Relaxed point defects in LuPt2Si2 (P4/nmm)

Each is one defect in a periodic cell, named by the atoms that it adds and removes. Nearby atoms may have rearranged, and its site needn't be the most stable one. Unless it was free, the lattice is the bulk crystal's, which may come from another functional.

One interstitial H atom (HLu4Pt8Si8), relaxed in r2SCAN with the lattice free:
21
Lattice="-4.0889 -4.0805 -0.0014 -8.1778 0 -0.0027 20.4412 0 -10.0817" pbc="T T T"
Pt 11.256 -3.075 -10.027
Pt 15.345 -3.086 -10.026
Si 11.318 -1.04 -8.706
Si 15.272 -1.04 -8.719
H 9.332 -1.04 -8.486
Lu 5.126 -3.101 -7.613
Lu 9.215 -3.06 -7.611
Pt 7.156 -1.04 -6.365
Pt 11.289 -1.04 -6.343
Si 3.084 -3.085 -5.069
Si 7.173 -3.076 -5.068
Si 5.138 -1.04 -5.051
Si 9.215 -1.04 -5.09
Pt -3.049 -3.094 -3.785
Pt 1.04 -3.066 -3.784
Lu -1.024 -1.04 -2.529
Lu 3.109 -1.04 -2.528
Si -3.052 -3.118 -1.435
Si -7.141 -3.042 -1.437
Pt -3.067 -1.04 -0.22
Pt -7.142 -1.04 -0.094
